Relaxed surfaces of MoN (Cmce)

Miller indices refer to the conventional cell with roughly a = 5.7 Å, b = 9.9 Å, c = 5.6 Å. A slab's termination, or an adsorbate's site, needn't be the most stable one. Unless it was free, the lattice is the bulk crystal's, which may come from another functional.

A (010) slab (16 Mo and 16 N atoms), relaxed in r2SCAN with the first 12 atoms held:
32
Lattice="5.61 0 0 0 5.7475 0 0 0 23.753" pbc="T T F"
Mo 0 1.292 10.626
Mo 2.805 1.582 10.626
Mo 2.805 4.166 10.626
Mo 0 4.456 10.626
N 1.532 0 11.462
N 1.273 2.874 11.462
N 4.208 1.437 12.291
N 4.208 4.311 12.291
Mo 0.001 0 12.974
Mo 2.804 2.874 12.974
Mo 2.806 0 13.279
Mo 5.609 2.874 13.279
N 4.208 1.437 7.486
N 4.208 4.311 7.486
Mo 2.955 0 8.095
Mo 5.46 2.874 8.095
Mo 0.016 0 8.345
Mo 2.789 2.874 8.345
N 1.403 1.437 8.915
N 1.403 4.311 8.915
N 4.083 0 9.839
N 4.332 2.874 9.839
N 1.403 1.437 13.919
N 1.403 4.311 13.919
N 4.311 0 14.794
N 4.104 2.874 14.794
Mo 2.781 1.257 15.562
Mo 0.024 1.617 15.562
Mo 0.024 4.131 15.562
Mo 2.781 4.491 15.562
N 1.386 0 16.293
N 1.419 2.874 16.293

A (010) slab (16 Mo and 16 N atoms), relaxed in r2SCAN with the first 16 atoms held:
32
Lattice="5.61 0 0 0 5.7475 0 0 0 23.753" pbc="T T F"
N 1.386 0 6.21
N 1.419 2.874 6.21
Mo 2.781 1.257 6.941
Mo 0.024 1.617 6.941
Mo 0.024 4.131 6.941
Mo 2.781 4.491 6.941
N 4.311 0 7.709
N 4.104 2.874 7.709
N 1.403 1.437 8.584
N 1.403 4.311 8.584
Mo 2.806 0 9.224
Mo 5.609 2.874 9.224
Mo 0.001 0 9.529
Mo 2.804 2.874 9.529
N 4.208 1.437 10.212
N 4.208 4.311 10.212
N 1.532 0 11.056
N 1.273 2.874 11.056
Mo 0.014 1.34 11.911
Mo 2.791 1.534 11.911
Mo 2.791 4.214 11.911
Mo 0.014 4.407 11.911
N 4.111 0 12.662
N 4.304 2.874 12.662
N 1.403 1.437 13.634
N 1.403 4.311 13.634
Mo 5.607 0 14.174
Mo 2.808 2.874 14.174
Mo 2.943 0 14.368
Mo 5.472 2.874 14.368
N 4.208 1.437 15.013
N 4.208 4.311 15.013

A (010) slab with CO added as an adsorbate (1 C, 32 Mo, 32 N and 1 O atoms), relaxed in r2SCAN with the first 32 atoms held:
66
Lattice="5.61 5.7475 0 -5.61 5.7475 0 0 0 23.753" pbc="T T F"
N 1.419 2.874 6.21
N -4.224 5.747 6.21
N 1.386 5.747 6.21
N 1.419 8.621 6.21
Mo 0.024 1.617 6.941
Mo 0.024 4.131 6.941
Mo -2.829 4.491 6.941
Mo 2.781 4.491 6.941
Mo -2.829 7.004 6.941
Mo 2.781 7.004 6.941
Mo 0.024 7.364 6.941
Mo 0.024 9.878 6.941
N -1.506 2.874 7.709
N -1.299 5.747 7.709
N 4.311 5.747 7.709
N -1.506 8.621 7.709
N 1.403 1.437 8.584
N -4.208 4.311 8.584
N 1.403 4.311 8.584
N 1.403 7.184 8.584
Mo -0.001 2.874 9.224
Mo -2.804 5.747 9.224
Mo 2.806 5.747 9.224
Mo -0.001 8.621 9.224
Mo 0.001 0 9.529
Mo -2.806 2.874 9.529
Mo 2.804 2.874 9.529
Mo 0.001 5.747 9.529
N -1.403 1.437 10.212
N -1.403 4.311 10.212
N 4.208 4.311 10.212
N -1.403 7.184 10.212
N 1.264 2.879 11.04
N -4.073 5.739 11.059
N 1.534 5.767 11.056
N 1.291 8.633 11.066
Mo 0.01 1.309 11.859
Mo -2.798 4.219 11.945
Mo 2.784 4.202 11.901
Mo 0.014 4.447 11.862
Mo 0.032 7.112 11.924
Mo -2.827 7.309 11.903
Mo 2.809 7.293 11.928
Mo 0.033 10.149 11.925
N -1.308 8.63 12.64
N -1.283 2.874 12.664
N 4.109 5.736 12.666
N -1.492 5.771 12.661
N 1.375 4.324 13.591
N -4.209 7.155 13.583
N 1.437 7.195 13.67
N 1.393 10.03 13.687
Mo -0.008 0.023 14.171
Mo -2.691 2.883 14.178
Mo 2.761 2.895 14.21
Mo -0.004 5.78 14.17
Mo -0.162 8.56 14.304
Mo -2.645 5.641 14.359
Mo 2.959 5.696 14.373
Mo 0.051 2.81 14.707
N -1.365 4.305 15.045
N -1.441 7.164 14.989
N 4.171 7.151 15.045
N -1.395 10.03 15.002
C 0.99 2.754 16.417
O 1.47 2.716 17.476

A (111) slab (24 Mo and 24 N atoms), relaxed in r2SCAN:
48
Lattice="5.7682 0 0 2.9047 7.5038 0 0 0 24.5166" pbc="T T F"
N 2.169 0.934 7.285
N 5.062 0.949 7.296
Mo 3.605 2.357 7.741
Mo 6.509 2.356 7.738
N 2.182 4.109 7.823
N 5.059 4.104 7.835
Mo 5.078 6.247 7.767
Mo 7.945 6.234 7.754
N 3.612 6.821 9.205
N 6.53 6.837 9.194
Mo 3.634 4.702 9.277
Mo 6.498 4.707 9.264
Mo 2.128 0.996 9.366
Mo 5.096 0.995 9.374
N 3.613 2.522 9.795
N 6.493 2.546 9.846
N 2.18 4.983 10.94
N 5.065 5.058 10.949
Mo 2.242 2.857 11.43
Mo 4.969 2.863 11.444
Mo 3.54 6.575 11.423
Mo 6.592 6.589 11.406
N 2.169 0.682 11.56
N 5.037 0.757 11.616
N 6.499 3.437 12.9
N 3.599 3.512 12.956
Mo 0.799 1.331 13.072
Mo 3.526 1.337 13.086
Mo 2.081 5.109 13.111
Mo 5.133 5.123 13.094
N 3.608 6.64 13.568
N 6.493 6.715 13.577
N 5.043 1.648 14.67
N 2.155 1.672 14.722
Mo 6.44 3.199 15.143
Mo 3.64 3.199 15.15
Mo 5.039 6.996 15.24
N 2.143 4.861 15.322
N 5.061 4.876 15.312
Mo 7.943 6.991 15.253
N 0.709 0.09 16.681
N 3.586 0.085 16.694
Mo 2.164 1.838 16.776
Mo 5.027 1.838 16.778
Mo 3.595 5.451 16.75
Mo 6.496 5.464 16.763
N 6.474 3.245 17.221
N 3.6 3.26 17.232

A (111) slab with CO added as an adsorbate (1 C, 48 Mo, 48 N and 1 O atoms), relaxed in r2SCAN with the first 48 atoms held:
98
Lattice="2.9047 7.5038 0 -8.6316 7.5038 0 0 0 24.5166" pbc="T T F"
N -0.706 0.949 6.046
N -6.463 8.438 6.035
N -0.695 8.438 6.035
N -3.569 8.453 6.046
Mo -2.164 2.357 6.491
Mo 0.741 2.356 6.488
Mo -6.459 6.247 6.517
Mo -3.591 6.234 6.504
Mo -0.69 6.247 6.517
Mo 2.177 6.234 6.504
Mo -5.027 9.86 6.491
Mo -2.122 9.86 6.488
N -3.586 4.109 6.573
N -0.709 4.104 6.585
N -6.449 11.613 6.573
N -3.573 11.608 6.585
N -5.006 6.837 7.944
N 0.762 6.837 7.944
Mo -5.038 4.707 8.014
Mo -2.134 4.702 8.027
Mo 0.73 4.707 8.014
N -2.156 6.821 7.955
Mo -4.997 12.206 8.027
N -5.019 14.325 7.955
Mo -0.672 0.995 8.124
Mo -6.504 8.499 8.116
Mo -3.536 8.499 8.124
Mo -0.735 8.499 8.116
N -2.155 2.522 8.545
N -5.019 10.026 8.545
N 0.725 2.546 8.596
N -2.138 10.05 8.596
N -3.589 4.983 9.69
N -0.703 5.058 9.699
N -6.452 12.487 9.69
N -3.566 12.561 9.699
Mo -0.799 2.863 10.194
Mo -4.944 6.589 10.156
Mo -2.228 6.575 10.173
Mo 0.824 6.589 10.156
Mo -6.39 10.361 10.18
Mo -3.662 10.367 10.194
Mo -0.622 10.361 10.18
Mo -5.092 14.079 10.173
N -6.463 8.186 10.31
N -0.695 8.186 10.31
N -0.731 0.757 10.366
N -3.594 8.261 10.366
N 0.729 3.441 11.642
N -2.173 3.512 11.701
N -2.129 10.942 11.65
N -5.033 11.017 11.704
Mo -0.644 5.129 11.844
Mo -7.839 8.837 11.825
Mo -5.098 8.842 11.836
Mo -2.068 8.837 11.817
Mo 0.668 8.84 11.838
Mo -3.497 12.629 11.839
Mo -3.687 5.116 11.863
Mo -6.557 12.598 11.856
N -2.162 6.644 12.327
N -5.041 6.713 12.335
N 0.723 6.713 12.324
N -5.021 14.14 12.302
N -0.713 1.671 13.409
N -3.589 9.155 13.414
N -6.483 9.168 13.459
N -0.701 9.165 13.473
Mo -2.127 3.21 13.889
Mo 0.695 3.225 13.883
Mo 2.19 7.004 13.947
Mo -5.008 10.702 13.902
Mo -2.182 10.697 13.893
Mo -6.555 6.989 13.984
Mo -3.592 6.977 14.03
Mo -0.686 6.984 14.022
N -3.632 4.862 14.079
N -0.713 4.874 14.061
N -6.477 12.377 14.118
N -3.588 12.374 14.077
N -7.932 7.615 15.43
N -5.062 7.59 15.417
N -2.151 7.6 15.425
N 0.743 7.625 15.406
Mo -0.756 1.831 15.505
Mo -5.06 5.48 15.506
Mo -2.163 5.47 15.498
Mo -6.474 9.324 15.513
Mo -3.595 9.346 15.519
Mo -0.698 9.36 15.525
Mo 0.772 5.457 15.594
Mo -5.031 12.972 15.567
N 0.71 3.198 15.96
N -2.174 3.265 15.969
N -5.031 10.724 15.976
N -2.16 10.754 15.966
C 1.997 5.632 17.157
O -5.649 13.186 17.833

A (111) slab with CO added as an adsorbate (1 C, 48 Mo, 48 N and 1 O atoms), relaxed in r2SCAN with the first 48 atoms held:
98
Lattice="2.9047 7.5038 0 -8.6316 7.5038 0 0 0 24.5166" pbc="T T F"
N -0.706 0.949 6.046
N -6.463 8.438 6.035
N -0.695 8.438 6.035
N -3.569 8.453 6.046
Mo -2.164 2.357 6.491
Mo 0.741 2.356 6.488
Mo -6.459 6.247 6.517
Mo -3.591 6.234 6.504
Mo -0.69 6.247 6.517
Mo 2.177 6.234 6.504
Mo -5.027 9.86 6.491
Mo -2.122 9.86 6.488
N -3.586 4.109 6.573
N -0.709 4.104 6.585
N -6.449 11.613 6.573
N -3.573 11.608 6.585
N -5.006 6.837 7.944
N 0.762 6.837 7.944
Mo -5.038 4.707 8.014
Mo -2.134 4.702 8.027
Mo 0.73 4.707 8.014
N -2.156 6.821 7.955
Mo -4.997 12.206 8.027
N -5.019 14.325 7.955
Mo -0.672 0.995 8.124
Mo -6.504 8.499 8.116
Mo -3.536 8.499 8.124
Mo -0.735 8.499 8.116
N -2.155 2.522 8.545
N -5.019 10.026 8.545
N 0.725 2.546 8.596
N -2.138 10.05 8.596
N -3.589 4.983 9.69
N -0.703 5.058 9.699
N -6.452 12.487 9.69
N -3.566 12.561 9.699
Mo -0.799 2.863 10.194
Mo -4.944 6.589 10.156
Mo -2.228 6.575 10.173
Mo 0.824 6.589 10.156
Mo -6.39 10.361 10.18
Mo -3.662 10.367 10.194
Mo -0.622 10.361 10.18
Mo -5.092 14.079 10.173
N -6.463 8.186 10.31
N -0.695 8.186 10.31
N -0.731 0.757 10.366
N -3.594 8.261 10.366
N 0.731 3.438 11.642
N -2.129 10.941 11.646
N -2.171 3.515 11.704
N -5.032 11.018 11.705
Mo -0.642 5.125 11.841
Mo -7.843 8.835 11.824
Mo -5.102 8.841 11.836
Mo -2.067 8.838 11.816
Mo 0.666 8.842 11.837
Mo -3.494 12.632 11.841
Mo -3.684 5.116 11.864
Mo -6.552 12.598 11.855
N -2.16 6.637 12.327
N -5.043 6.719 12.339
N 0.721 6.715 12.311
N -5.024 14.136 12.315
N -0.725 1.662 13.409
N -3.591 9.153 13.413
N -6.484 9.156 13.461
N -0.696 9.173 13.472
Mo -2.128 3.212 13.895
Mo 0.69 3.212 13.887
Mo 2.163 6.999 13.949
Mo -5.006 10.7 13.899
Mo -2.19 10.697 13.89
Mo -6.537 6.97 14.013
Mo -3.596 6.974 14.033
Mo -0.669 6.995 13.997
N -3.627 4.859 14.077
N -0.691 4.883 14.078
N -6.488 12.37 14.119
N -3.575 12.36 14.061
N -7.94 7.62 15.392
N -5.051 7.589 15.423
N -2.14 7.6 15.409
Mo -0.764 1.828 15.51
Mo -5.049 5.473 15.508
Mo -2.152 5.468 15.496
N 0.737 7.613 15.452
Mo -6.487 9.329 15.514
Mo -3.582 9.346 15.517
Mo -0.682 9.351 15.525
Mo 0.727 5.482 15.577
Mo -5.077 12.945 15.582
N 0.704 3.208 15.958
N -2.168 3.276 15.971
N -5.037 10.699 15.982
N -2.153 10.75 15.964
C -6.285 13.131 17.157
O 1.361 5.686 17.833

A (111) slab (48 Mo and 48 N atoms), relaxed in r2SCAN with the first 48 atoms held:
96
Lattice="2.9047 7.5038 0 -8.6316 7.5038 0 0 0 24.5166" pbc="T T F"
N -0.706 0.949 6.046
N -6.463 8.438 6.035
N -0.695 8.438 6.035
N -3.569 8.453 6.046
Mo -2.164 2.357 6.491
Mo 0.741 2.356 6.488
Mo -6.459 6.247 6.517
Mo -3.591 6.234 6.504
Mo -0.69 6.247 6.517
Mo 2.177 6.234 6.504
Mo -5.027 9.86 6.491
Mo -2.122 9.86 6.488
N -3.586 4.109 6.573
N -0.709 4.104 6.585
N -6.449 11.613 6.573
N -3.573 11.608 6.585
N -5.006 6.837 7.944
N 0.762 6.837 7.944
Mo -5.038 4.707 8.014
Mo -2.134 4.702 8.027
Mo 0.73 4.707 8.014
N -2.156 6.821 7.955
Mo -4.997 12.206 8.027
N -5.019 14.325 7.955
Mo -0.672 0.995 8.124
Mo -6.504 8.499 8.116
Mo -3.536 8.499 8.124
Mo -0.735 8.499 8.116
N -2.155 2.522 8.545
N -5.019 10.026 8.545
N 0.725 2.546 8.596
N -2.138 10.05 8.596
N -3.589 4.983 9.69
N -0.703 5.058 9.699
N -6.452 12.487 9.69
N -3.566 12.561 9.699
Mo -0.799 2.863 10.194
Mo -4.944 6.589 10.156
Mo -2.228 6.575 10.173
Mo 0.824 6.589 10.156
Mo -6.39 10.361 10.18
Mo -3.662 10.367 10.194
Mo -0.622 10.361 10.18
Mo -5.092 14.079 10.173
N -6.463 8.186 10.31
N -0.695 8.186 10.31
N -0.731 0.757 10.366
N -3.594 8.261 10.366
N -2.132 10.94 11.65
N 0.732 3.437 11.65
N -2.169 3.511 11.707
N -5.033 11.015 11.707
Mo -0.636 5.124 11.843
Mo -7.834 8.835 11.821
Mo -5.105 8.839 11.836
Mo -2.066 8.834 11.82
Mo 0.664 8.839 11.836
Mo -3.499 12.626 11.843
Mo -3.687 5.109 11.861
Mo -6.551 12.612 11.86
N -2.161 6.639 12.319
N -5.044 6.714 12.329
N 0.724 6.715 12.327
N -5.024 14.144 12.317
N -0.725 1.651 13.421
N -3.589 9.153 13.419
N -6.477 9.169 13.472
N -0.707 9.169 13.472
Mo -2.134 3.195 13.901
Mo 0.678 3.198 13.893
Mo -4.999 10.698 13.901
Mo -2.185 10.698 13.893
Mo -6.502 6.993 13.991
Mo -3.595 6.988 14.008
Mo -0.724 6.993 13.995
Mo 2.175 6.992 14.001
N -3.628 4.859 14.071
N -0.706 4.872 14.062
N -6.488 12.365 14.07
N -3.575 12.374 14.063
N -7.924 7.593 15.435
N -5.048 7.588 15.441
N -2.153 7.594 15.425
N 0.724 7.589 15.444
Mo -0.74 1.837 15.527
Mo -2.171 5.449 15.495
Mo -5.045 5.463 15.507
Mo 0.728 5.462 15.511
Mo -6.471 9.34 15.528
Mo -3.608 9.343 15.527
Mo -0.699 9.344 15.527
Mo -5.036 12.954 15.5
N 0.706 3.246 15.971
N -2.17 3.26 15.982
N -2.158 10.747 15.971
N -5.034 10.763 15.983

A (110) slab (16 Mo and 16 N atoms), relaxed in r2SCAN with the first 12 atoms held:
32
Lattice="5.61 0 0 0 5.7682 0 0 0 23.7144" pbc="T T F"
Mo 0 2.22 10.486
Mo 0.001 4.899 10.535
Mo 2.805 2.075 10.737
Mo 2.806 5.164 10.687
N 4.337 0.707 11.441
N 4.208 3.591 11.441
N 1.273 2.156 12.274
N 1.403 5.04 12.273
Mo 2.805 0.788 12.977
Mo 2.804 3.468 13.027
Mo 0 0.644 13.229
Mo 5.609 3.732 13.179
N 1.451 2.173 7.473
N 1.368 5.064 7.461
Mo 2.775 0.567 8.242
Mo 0.082 0.892 8.237
Mo 2.748 3.797 8.162
Mo 0.051 3.507 8.264
N 4.122 2.177 8.895
N 4.285 5.059 8.895
N 1.372 0.703 9.837
N 1.52 3.583 9.823
N 4.238 2.161 13.878
N 4.09 5.049 13.891
N 1.488 0.687 14.82
N 1.325 3.572 14.82
Mo 5.528 1.971 15.477
Mo 2.835 2.297 15.473
Mo 5.559 5.124 15.451
Mo 2.862 4.835 15.552
N 4.159 0.69 16.242
N 4.242 3.568 16.253
